Relaxed structures: Pnma BaBr2(100) on F-43m InP(110)

3 cells of BaBr2(100) on 6 of InP(110), with [001] along [1-1-1]; the film is strained by +2.7% and −2.7% in the plane and +0.3% along its normal. The learned potential PET-MAD placed the film on the substrate, for up to three pairs of terminations. DFT then relaxed up to 6 Å on each side of the interface, with the rest of the substrate held and the rest of the film rigid, and the same atoms of each slab alone.

The interface (30 Ba, 60 Br, 66 In and 66 P atoms), relaxed in r2SCAN+rVV10:
222
Lattice="8.3241 5.886 0 -8.3241 11.772 0 0 0 56" pbc="T T F"
P -2.083 4.235 6.679
P 2.079 4.235 6.679
P -6.245 10.121 6.679
P -2.083 10.121 6.679
P 2.079 10.121 6.679
P -2.083 16.007 6.679
In -0.003 5.468 7.34
In 4.159 5.468 7.34
In -4.165 11.354 7.34
In -0.003 11.354 7.34
In 4.16 11.354 7.34
In -0.003 17.24 7.34
In 2.084 2.93 8.899
In -2.079 8.816 8.899
In 2.084 8.816 8.899
In 6.246 8.816 8.899
In -2.079 14.702 8.899
In 2.084 14.702 8.899
P 0.002 1.466 8.999
P -4.16 7.352 8.999
P 0.002 7.352 8.999
P 4.164 7.352 8.999
P -4.16 13.238 8.999
P 0.002 13.238 8.999
P -2.08 4.383 11.033
P 2.082 4.383 11.033
P -6.242 10.269 11.033
P -2.08 10.269 11.033
P 2.082 10.269 11.033
P -2.08 16.155 11.033
In 0.002 5.865 11.093
In 4.164 5.865 11.093
In -4.16 11.752 11.093
In 0.002 11.752 11.093
In 4.164 11.752 11.093
In 0.002 17.638 11.093
P 0 1.472 13.139
In -2.081 2.943 13.139
In 2.081 2.943 13.139
P -4.162 7.358 13.139
P 0 7.358 13.139
P 4.162 7.358 13.139
In -6.243 8.829 13.139
In -2.081 8.829 13.139
In 2.081 8.829 13.139
P -4.162 13.244 13.139
P 0 13.244 13.139
In -2.081 14.715 13.139
In 0 0 15.22
P -2.081 4.415 15.22
P 2.081 4.415 15.22
P 6.243 4.414 15.22
In -4.162 5.886 15.22
In 0 5.886 15.22
In 4.162 5.886 15.22
P -6.243 10.301 15.22
P -2.081 10.301 15.22
P 2.081 10.301 15.22
In -4.162 11.772 15.22
In 0 11.772 15.22
P 0 1.472 17.302
In -2.081 2.943 17.302
In 2.081 2.943 17.302
P -4.162 7.358 17.302
P 0 7.358 17.302
P 4.162 7.358 17.302
In -6.243 8.829 17.302
In -2.081 8.829 17.302
In 2.081 8.829 17.302
P -4.162 13.244 17.302
P 0 13.244 17.302
In -2.081 14.715 17.302
In 0 0 19.383
P -2.081 4.415 19.383
P 2.081 4.415 19.383
P 6.243 4.414 19.383
In -4.162 5.886 19.383
In 0 5.886 19.383
In 4.162 5.886 19.383
P -6.243 10.301 19.383
P -2.081 10.301 19.383
P 2.081 10.301 19.383
In -4.162 11.772 19.383
In 0 11.772 19.383
P 0 1.472 21.463
In -2.081 2.943 21.463
In 2.081 2.943 21.463
P -4.162 7.358 21.463
P 0 7.358 21.463
P 4.162 7.358 21.463
In -6.243 8.829 21.463
In -2.081 8.829 21.463
In 2.081 8.829 21.463
P -4.162 13.244 21.463
P 0 13.244 21.463
In -2.081 14.715 21.463
In 0.027 5.803 23.462
In 4.191 5.853 23.506
P -2.107 10.3 23.545
P 2.082 10.296 23.544
In 4.17 11.746 23.509
In -4.181 11.796 23.547
In -0.017 11.761 23.526
In -0.008 17.648 23.531
P -2.08 4.375 23.58
P 2.117 4.358 23.603
P -6.249 10.288 23.55
P -2.066 16.129 23.625
P 0.058 7.407 25.419
P 0.021 1.515 25.591
P -4.204 7.346 25.573
P 4.238 7.333 25.569
In -2.094 8.742 25.578
In 2.162 8.805 25.631
P -4.186 13.249 25.664
P -0.045 13.224 25.651
In 2.04 14.719 25.664
In -2.04 2.989 25.766
In 2.083 2.994 25.819
In -2.105 14.726 25.826
In -0.07 11.264 27.238
In 0.063 5.789 27.287
In -4.18 11.37 27.364
In 4.22 11.519 27.421
In 0.01 17.433 27.386
In 4.169 5.649 27.469
P -2.132 9.957 27.786
P 2.097 10.16 27.78
P -1.944 4.401 27.89
P -6.323 10.094 27.856
P 2.06 4.371 28.009
P -2.032 16.097 28.045
Br 4.401 7.807 29.154
Br -0.065 7.613 29.547
Br -3.229 12.743 29.561
Br 0.025 1.558 29.811
Br -4.317 6.57 29.973
Ba -0.27 14.318 30.731
Ba -0.075 4.781 30.913
Ba 2.497 9.599 30.977
Ba -2.705 9.131 31.101
Br -5.798 9.883 31.163
Br -0.195 11.204 31.421
Ba 5.732 6.279 31.465
Ba -5.608 12.936 31.564
Br 2.543 6.531 32.042
Br -3.142 15.04 32.099
Br -2.431 3.437 32.808
Br 0.15 17.298 33.137
Br -5.007 7.353 33.314
Br -0.949 7.439 33.395
Br 1.598 3.427 33.517
Br -3.511 11.45 33.648
Br -0.399 13.714 34.237
Br 2.304 9.724 34.29
Br 5.109 5.901 34.608
Ba -0.637 1.779 35.345
Ba -3.412 5.703 35.345
Ba 2.138 6.683 35.342
Ba -6.186 9.627 35.345
Ba -0.636 10.607 35.342
Ba -3.411 14.531 35.342
Br -0.415 4.878 36.217
Br -3.19 8.802 36.217
Br -5.964 12.726 36.217
Br 4.556 8.395 37.175
Br 1.782 12.319 37.175
Br -0.993 16.243 37.175
Br 3.13 4.426 37.64
Br 0.356 8.35 37.64
Br -2.419 12.274 37.64
Br -0.229 2.059 38.604
Br -3.004 5.984 38.604
Br -5.779 9.908 38.604
Ba -0.006 5.158 39.474
Ba 5.545 6.137 39.478
Ba -2.78 9.082 39.474
Ba 2.77 10.061 39.478
Ba -5.555 13.006 39.474
Ba -0.005 13.985 39.478
Br 2.546 6.964 40.349
Br -0.228 10.888 40.349
Br -3.003 14.812 40.349
Br -2.419 3.447 41.313
Br -5.193 7.371 41.313
Br -7.968 11.295 41.313
Br 1.775 3.49 41.777
Br -1 7.414 41.777
Br -3.774 11.338 41.777
Br 5.136 5.858 42.735
Br 2.361 9.782 42.735
Br -0.413 13.706 42.735
Ba -0.637 1.779 43.611
Ba -3.412 5.703 43.611
Ba 2.138 6.683 43.608
Ba -6.186 9.627 43.611
Ba -0.636 10.607 43.608
Ba -3.411 14.531 43.608
Br -0.395 4.894 44.428
Br -3.169 8.818 44.428
Br -5.944 12.742 44.428
Br 4.527 8.372 45.474
Br 1.753 12.296 45.474
Br -1.022 16.22 45.474
Br 3.115 4.429 46.028
Br 0.34 8.353 46.028
Br -2.435 12.277 46.028
Br -0.112 2.149 46.839
Br -2.887 6.073 46.839
Br -5.662 9.997 46.839
Ba 0.058 5.215 47.593
Ba -2.716 9.139 47.593
Ba -5.491 13.063 47.593
Ba 5.621 6.212 47.966
Ba 2.847 10.136 47.966
Ba 0.072 14.06 47.966
Br 2.471 6.927 48.981
Br -0.304 10.851 48.981
Br -3.079 14.775 48.981
Br 5.736 9.234 49.301
Br 2.961 13.158 49.301
Br 0.187 17.082 49.301

The strained slab of Pnma BaBr2(100) alone (30 Ba and 60 Br atoms), relaxed in r2SCAN+rVV10:
90
Lattice="8.3241 5.886 0 -8.3241 11.772 0 0 0 33.6" pbc="T T F"
Br 4.596 8.085 6.668
Br 0.043 8.128 7.298
Br -2.597 12.126 7.336
Br 0.195 2.239 7.621
Br -5.894 9.825 7.642
Br -3.234 6.012 7.837
Ba 2.744 9.672 8.639
Ba -2.757 9.114 8.717
Ba -0.207 5.26 8.798
Ba -5.403 12.856 8.86
Ba 5.91 6.5 8.953
Ba -0.027 13.955 8.953
Br -2.989 15.128 9.412
Br 2.665 6.634 9.671
Br -0.07 10.909 9.708
Br -7.901 11.287 10.589
Br -2.327 3.446 10.651
Br -5.214 7.519 10.697
Br 1.823 3.36 11.143
Br -0.996 7.423 11.187
Br -3.668 11.374 11.212
Br 2.428 9.727 11.998
Br 5.199 5.853 12.129
Br -0.437 13.729 12.102
Ba -0.616 1.766 12.976
Ba -3.391 5.69 12.976
Ba 2.159 6.669 12.973
Ba -6.166 9.614 12.976
Ba -0.616 10.593 12.973
Ba -3.39 14.517 12.973
Br -0.394 4.865 13.848
Br -3.169 8.789 13.848
Br -5.943 12.713 13.848
Br 4.577 8.381 14.806
Br 1.802 12.305 14.806
Br -0.972 16.229 14.806
Br 3.151 4.412 15.271
Br 0.376 8.336 15.271
Br -2.398 12.26 15.271
Br -0.208 2.046 16.235
Br -2.983 5.97 16.235
Br -5.758 9.894 16.235
Ba 0.015 5.145 17.105
Ba 5.565 6.124 17.109
Ba -2.76 9.069 17.105
Ba 2.791 10.048 17.109
Ba -5.534 12.993 17.105
Ba 0.016 13.972 17.109
Br 2.567 6.951 17.98
Br -0.208 10.875 17.98
Br -2.982 14.799 17.98
Br -2.398 3.433 18.944
Br -5.173 7.358 18.944
Br -7.947 11.282 18.944
Br 1.796 3.476 19.408
Br -0.979 7.4 19.408
Br -3.754 11.324 19.408
Br 5.157 5.845 20.366
Br 2.382 9.769 20.366
Br -0.393 13.693 20.366
Ba -0.616 1.766 21.242
Ba -3.391 5.69 21.242
Ba 2.159 6.669 21.238
Ba -6.166 9.614 21.242
Ba -0.616 10.593 21.238
Ba -3.39 14.517 21.238
Br -0.374 4.881 22.059
Br -3.148 8.805 22.059
Br -5.923 12.729 22.059
Br 4.548 8.358 23.105
Br 1.773 12.282 23.105
Br -1.001 16.206 23.105
Br 3.136 4.416 23.659
Br 0.361 8.34 23.659
Br -2.414 12.264 23.659
Br -0.092 2.136 24.47
Br -2.866 6.06 24.47
Br -5.641 9.984 24.47
Ba 0.079 5.201 25.224
Ba -2.695 9.125 25.224
Ba -5.47 13.049 25.224
Ba 5.642 6.199 25.597
Ba 2.868 10.123 25.597
Ba 0.093 14.047 25.597
Br 2.491 6.913 26.612
Br -0.283 10.837 26.612
Br -3.058 14.761 26.612
Br 5.757 9.22 26.932
Br 2.982 13.144 26.932
Br 0.207 17.068 26.932

The interface (30 Ba, 60 Br, 66 In and 66 P atoms), relaxed in r2SCAN+rVV10:
222
Lattice="8.3241 5.886 0 -8.3241 11.772 0 0 0 57.6" pbc="T T F"
P -2.083 4.235 7.154
P 2.079 4.235 7.154
P -6.245 10.121 7.154
P -2.083 10.121 7.154
P 2.079 10.121 7.154
P -2.083 16.007 7.154
In -0.003 5.468 7.815
In 4.159 5.468 7.815
In -4.165 11.354 7.815
In -0.003 11.354 7.815
In 4.16 11.354 7.815
In -0.003 17.24 7.815
In 2.084 2.93 9.374
In -2.079 8.816 9.374
In 2.084 8.816 9.374
In 6.246 8.816 9.374
In -2.079 14.702 9.374
In 2.084 14.702 9.374
P 0.002 1.466 9.474
P -4.16 7.352 9.474
P 0.002 7.352 9.474
P 4.164 7.352 9.474
P -4.16 13.238 9.474
P 0.002 13.238 9.474
P -2.08 4.383 11.508
P 2.082 4.383 11.508
P -6.242 10.269 11.508
P -2.08 10.269 11.508
P 2.082 10.269 11.508
P -2.08 16.155 11.508
In 0.002 5.865 11.568
In 4.164 5.865 11.568
In -4.16 11.752 11.568
In 0.002 11.752 11.568
In 4.164 11.752 11.568
In 0.002 17.638 11.568
P 0 1.472 13.614
In -2.081 2.943 13.614
In 2.081 2.943 13.614
P -4.162 7.358 13.614
P 0 7.358 13.614
P 4.162 7.358 13.614
In -6.243 8.829 13.614
In -2.081 8.829 13.614
In 2.081 8.829 13.614
P -4.162 13.244 13.614
P 0 13.244 13.614
In -2.081 14.715 13.614
In 0 0 15.695
P -2.081 4.415 15.695
P 2.081 4.415 15.695
P 6.243 4.414 15.695
In -4.162 5.886 15.695
In 0 5.886 15.695
In 4.162 5.886 15.695
P -6.243 10.301 15.695
P -2.081 10.301 15.695
P 2.081 10.301 15.695
In -4.162 11.772 15.695
In 0 11.772 15.695
P 0 1.472 17.776
In -2.081 2.943 17.776
In 2.081 2.943 17.776
P -4.162 7.358 17.776
P 0 7.358 17.776
P 4.162 7.358 17.776
In -6.243 8.829 17.776
In -2.081 8.829 17.776
In 2.081 8.829 17.776
P -4.162 13.244 17.776
P 0 13.244 17.776
In -2.081 14.715 17.776
In 0 0 19.857
P -2.081 4.415 19.857
P 2.081 4.415 19.857
P 6.243 4.414 19.857
In -4.162 5.886 19.857
In 0 5.886 19.857
In 4.162 5.886 19.857
P -6.243 10.301 19.857
P -2.081 10.301 19.857
P 2.081 10.301 19.857
In -4.162 11.772 19.857
In 0 11.772 19.857
P 0 1.472 21.938
In -2.081 2.943 21.938
In 2.081 2.943 21.938
P -4.162 7.358 21.938
P 0 7.358 21.938
P 4.162 7.358 21.938
In -6.243 8.829 21.938
In -2.081 8.829 21.938
In 2.081 8.829 21.938
P -4.162 13.244 21.938
P 0 13.244 21.938
In -2.081 14.715 21.938
P 2.078 4.405 24.023
In -4.16 5.886 24.001
In -0.021 5.873 23.991
In 4.169 5.863 23.994
P 2.079 10.295 24.024
In -4.16 11.721 23.963
In -0.004 11.766 24.013
In -0.006 17.599 23.954
P -2.093 4.385 24.054
P -6.248 10.24 24.077
P -2.074 10.271 24.065
P -2.087 16.127 24.068
P 0.017 1.51 25.973
P -0.053 7.405 26.027
P -4.128 13.182 26.028
In 2.137 2.903 26.106
P -4.153 7.402 26.074
P 4.134 7.375 26.055
In 2.054 8.843 26.143
In 6.227 8.816 26.191
P 0.007 13.185 26.158
In -2.061 14.671 26.218
In -2.1 8.893 26.257
In 2.062 14.701 26.258
In 0.059 17.323 27.625
In -0.074 5.61 27.783
In 4.102 5.586 27.819
In 4.187 11.453 27.78
In -4.206 11.519 27.94
In 0.009 11.389 27.956
P 1.99 4.268 28.211
P 2.149 10.106 28.338
P -2.053 16.159 28.311
P -2.096 4.203 28.39
P -6.287 10.148 28.472
P -2.117 10.152 28.541
Br -4.52 13.72 29.564
Br 0.764 7.089 29.922
Br -4.074 6.811 30.288
Br -0.929 13.634 30.506
Br 4.358 6.465 30.571
Ba 7.146 5.111 31.539
Ba 4.267 9.511 31.505
Ba 1.807 4.464 31.586
Br 1.157 10.223 31.6
Ba -1.454 8.309 31.655
Ba -3.583 12.435 32.09
Ba 1.655 13.229 32.109
Br 1.368 1.206 32.316
Br -1.318 5.118 32.467
Br -4.318 9.452 32.629
Br 4.801 3.688 33.404
Br 2.144 7.498 33.611
Br -0.93 11.674 33.822
Br 6.163 7.519 33.881
Br 0.53 15.557 34.082
Br 3.603 11.68 34.214
Br 1.234 4.092 34.913
Br -1.57 8.086 34.925
Br -4.399 12.056 35.151
Ba 0.981 1.066 35.886
Ba -1.793 4.99 35.886
Ba 3.755 5.973 35.89
Ba -4.568 8.914 35.886
Ba 0.981 9.897 35.89
Ba -1.794 13.821 35.89
Br 6.752 5.148 36.761
Br 3.978 9.072 36.761
Br 1.203 12.996 36.761
Br 3.399 2.778 37.719
Br 0.625 6.702 37.719
Br -2.15 10.626 37.719
Br -0.801 2.733 38.184
Br -3.576 6.657 38.184
Br -6.351 10.581 38.184
Br 4.163 6.253 39.148
Br 1.389 10.177 39.148
Br -1.386 14.101 39.148
Ba 1.613 4.445 40.022
Ba 7.161 5.428 40.018
Ba -1.162 8.369 40.022
Ba 4.387 9.352 40.018
Ba -3.936 12.293 40.022
Ba 1.612 13.276 40.018
Br 1.389 1.348 40.894
Br -1.385 5.272 40.894
Br -4.16 9.196 40.894
Br 4.748 3.716 41.857
Br 1.974 7.641 41.857
Br -0.801 11.565 41.857
Br 6.167 7.683 42.321
Br 3.393 11.607 42.321
Br 0.618 15.531 42.321
Br 1.204 4.166 43.279
Br -1.57 8.09 43.279
Br -4.345 12.014 43.279
Ba 0.981 1.066 44.152
Ba -1.793 4.99 44.152
Ba 3.755 5.973 44.155
Ba -4.568 8.914 44.152
Ba 0.981 9.897 44.155
Ba -1.794 13.821 44.155
Br 6.762 5.155 45.106
Br 3.987 9.079 45.106
Br 1.212 13.003 45.106
Br 3.396 2.771 45.883
Br 0.621 6.695 45.883
Br -2.154 10.619 45.883
Br -0.755 2.784 46.478
Br -3.529 6.708 46.478
Br -6.304 10.632 46.478
Br 4.101 6.215 47.529
Br 1.326 10.139 47.529
Br -1.448 14.063 47.529
Ba 1.546 4.41 48.096
Ba -1.229 8.334 48.096
Ba -4.003 12.258 48.096
Ba 7.379 5.593 48.455
Ba 4.604 9.517 48.455
Ba 1.83 13.441 48.455
Br 1.761 1.617 49.523
Br -1.014 5.541 49.523
Br -3.788 9.466 49.523
Br 6 7.561 50.428
Br 3.225 11.485 50.428
Br 0.45 15.409 50.428

The strained slab of Pnma BaBr2(100) alone (30 Ba and 60 Br atoms), relaxed in r2SCAN+rVV10:
90
Lattice="8.3241 5.886 0 -8.3241 11.772 0 0 0 34.56" pbc="T T F"
Br 0.524 6.423 6.87
Br 3.418 2.667 6.974
Br -3.987 6.347 7.51
Br 4.549 6.502 7.861
Br -1.004 14.312 7.867
Br 1.062 10.159 8.16
Ba -1.348 7.918 8.816
Ba 1.922 4.609 8.942
Ba 4.112 9.406 9.061
Ba -3.647 12.672 9.147
Ba 1.68 13.149 9.123
Ba 7.134 5.404 9.264
Br -4.204 9.507 9.523
Br 1.383 1.328 9.796
Br -1.336 4.893 9.874
Br 4.807 3.751 10.873
Br 2.009 7.602 10.899
Br -0.808 11.742 10.936
Br 6.128 7.622 11.44
Br 0.714 15.515 11.426
Br 3.448 11.668 11.47
Br -1.612 8.079 12.143
Br 1.242 4.14 12.284
Br -4.356 12.022 12.306
Ba 0.976 1.06 13.186
Ba -1.798 4.984 13.186
Ba 3.75 5.967 13.189
Ba -4.573 8.908 13.186
Ba 0.976 9.891 13.189
Ba -1.799 13.815 13.189
Br 6.747 5.142 14.06
Br 3.973 9.066 14.06
Br 1.198 12.99 14.06
Br 3.394 2.772 15.018
Br 0.62 6.696 15.018
Br -2.155 10.62 15.018
Br -0.806 2.727 15.483
Br -3.581 6.651 15.483
Br -6.356 10.575 15.483
Br 4.158 6.247 16.447
Br 1.384 10.171 16.447
Br -1.391 14.095 16.447
Ba 1.608 4.439 17.322
Ba 7.156 5.422 17.317
Ba -1.167 8.363 17.322
Ba 4.382 9.346 17.317
Ba -3.941 12.287 17.322
Ba 1.607 13.27 17.317
Br 1.384 1.342 18.193
Br -1.39 5.266 18.193
Br -4.165 9.19 18.193
Br 4.743 3.711 19.157
Br 1.969 7.635 19.157
Br -0.806 11.559 19.157
Br 6.162 7.677 19.621
Br 3.388 11.601 19.621
Br 0.613 15.525 19.621
Br 1.199 4.16 20.578
Br -1.575 8.084 20.578
Br -4.35 12.008 20.578
Ba 0.976 1.06 21.451
Ba -1.798 4.984 21.451
Ba 3.75 5.967 21.454
Ba -4.573 8.908 21.451
Ba 0.976 9.891 21.454
Ba -1.799 13.815 21.454
Br 6.757 5.149 22.405
Br 3.982 9.073 22.405
Br 1.207 12.997 22.405
Br 3.391 2.765 23.183
Br 0.616 6.689 23.183
Br -2.159 10.613 23.183
Br -0.76 2.778 23.777
Br -3.534 6.702 23.777
Br -6.309 10.626 23.777
Br 4.096 6.209 24.828
Br 1.321 10.133 24.828
Br -1.453 14.057 24.828
Ba 1.541 4.404 25.395
Ba -1.234 8.328 25.395
Ba -4.008 12.252 25.395
Ba 7.374 5.587 25.755
Ba 4.599 9.511 25.755
Ba 1.825 13.436 25.755
Br 1.756 1.612 26.822
Br -1.019 5.536 26.822
Br -3.793 9.46 26.822
Br 5.995 7.555 27.727
Br 3.22 11.479 27.727
Br 0.446 15.403 27.727
